Relaxed crystal structures

SbO(PO4) (P4/n), relaxed in r2SCAN+rVV10:
{"group": "P4/n", "origin": 2, "cell": {"a": 6.303, "c": 3.831}, "sites": [["Sb", "2c", 0.25, 0.25, 0.2856], ["P", "2b", 0.25, 0.75, 0.5], ["O", "2c", 0.25, 0.25, 0.7873], ["O", "8g", 0.3103, 0.5587, 0.273]]}

LaSb3O6(PO4)2 (R-3m), relaxed in r2SCAN+rVV10:
{"group": "R-3m", "cell": {"a": 7.252, "c": 18.782}, "sites": [["La", "3a", 0, 0, 0], ["Sb", "9e", 0.5, 0, 0], ["P", "6c", 0, 0, 0.2044], ["O", "6c", 0, 0, 0.1252], ["O", "18h", 0.1165, 0.8835, 0.233], ["O", "18h", 0.1996, 0.8004, 0.0229]]}

InSb3O6(PO4)2 (R-3m), relaxed in r2SCAN+rVV10:
{"group": "R-3m", "cell": {"a": 7.134, "c": 17.815}, "sites": [["In", "3a", 0, 0, 0], ["Sb", "9e", 0.5, 0, 0], ["P", "6c", 0, 0, 0.1969], ["O", "6c", 0, 0, 0.1134], ["O", "18h", 0.118, 0.882, 0.2266], ["O", "18h", 0.1952, 0.8048, 0.024]]}

ScSb3O6(PO4)2 (R-3m), relaxed in r2SCAN+rVV10:
{"group": "R-3m", "cell": {"a": 7.113, "c": 17.755}, "sites": [["Sc", "3a", 0, 0, 0], ["Sb", "9e", 0.5, 0, 0], ["P", "6c", 0, 0, 0.1964], ["O", "6c", 0, 0, 0.1121], ["O", "18h", 0.1183, 0.8817, 0.2259], ["O", "18h", 0.1938, 0.8062, 0.0232]]}

GaSb3O6(PO4)2 (R-3m), relaxed in r2SCAN+rVV10:
{"group": "R-3m", "cell": {"a": 7.113, "c": 17.086}, "sites": [["Ga", "3a", 0, 0, 0], ["Sb", "9e", 0.5, 0, 0], ["P", "6c", 0, 0, 0.1916], ["O", "6c", 0, 0, 0.1037], ["O", "18h", 0.1183, 0.8817, 0.2211], ["O", "18h", 0.1948, 0.8052, 0.024]]}

InSb3O6(PO4)2 (R-3m), relaxed in rev-vdW-DF2:
{"group": "R-3m", "cell": {"a": 7.203, "c": 17.966}, "sites": [["In", "3a", 0, 0, 0], ["Sb", "9e", 0.5, 0, 0], ["P", "6c", 0, 0, 0.1969], ["O", "6c", 0, 0, 0.1135], ["O", "18h", 0.1181, 0.8819, 0.2261], ["O", "18h", 0.1943, 0.8057, 0.025]]}

InSb3O6(PO4)2 (P1), relaxed in r2SCAN+rVV10:
{"group": "P1", "cell": {"a": 4.896, "b": 6.634, "c": 7.995, "alpha": 89.5, "beta": 64.94, "gamma": 79.48}, "sites": [["In", "1a", 0.609, 0.1821, 0.0886], ["Sb", "1a", 0.6064, 0.1486, 0.5922], ["Sb", "1a", 0.3907, 0.8342, 0.9058], ["Sb", "1a", 0.4068, 0.8361, 0.3893], ["P", "1a", -0.0009, 0.5001, 0.1294], ["P", "1a", 0, 0.496, 0.6245], ["O", "1a", -0.0124, 0.959, 0.9766], ["O", "1a", 0.0128, 0.0018, 0.5081], ["O", "1a", 0.5759, 0.1002, 0.3602], ["O", "1a", 0.5386, 0.1024, 0.8472], ["O", "1a", 0.4152, 0.8816, 0.144], ["O", "1a", 0.4552, 0.8725, 0.627], ["O", "1a", 0.1388, 0.3195, 0.2035], ["O", "1a", 0.1782, 0.3244, 0.6921], ["O", "1a", 0.8258, 0.6741, 0.7748], ["O", "1a", 0.8352, 0.682, 0.2832], ["O", "1a", 0.7585, 0.4531, 0.0724], ["O", "1a", 0.7584, 0.4124, 0.5822], ["O", "1a", 0.2724, 0.564, 0.9614], ["O", "1a", 0.2432, 0.5752, 0.4528]]}

InSb3O6(PO4)2 (C2/m), relaxed in r2SCAN+rVV10:
{"group": "C2/m", "cell": {"a": 10.916, "b": 11.373, "c": 12.149, "beta": 89.86}, "sites": [["In", "4i", 0.1577, 0, 0.1509], ["Sb", "4i", 0.8564, 0, 0.1633], ["Sb", "8j", 0.0018, 0.1368, 0.3462], ["P", "8j", 0.2495, 0.2551, 0.2564], ["O", "4i", 0.1588, 0, 0.9866], ["O", "4h", 0, 0.1554, 0.5], ["O", "4i", 0.118, 0, 0.3423], ["O", "4i", 0.8796, 0, 0.3391], ["O", "8j", 0.9933, 0.1177, 0.1815], ["O", "8j", 0.2594, 0.1516, 0.1801], ["O", "8j", 0.7377, 0.1272, 0.1933], ["O", "8j", 0.1334, 0.252, 0.3311], ["O", "8j", 0.8612, 0.2447, 0.3354]]}
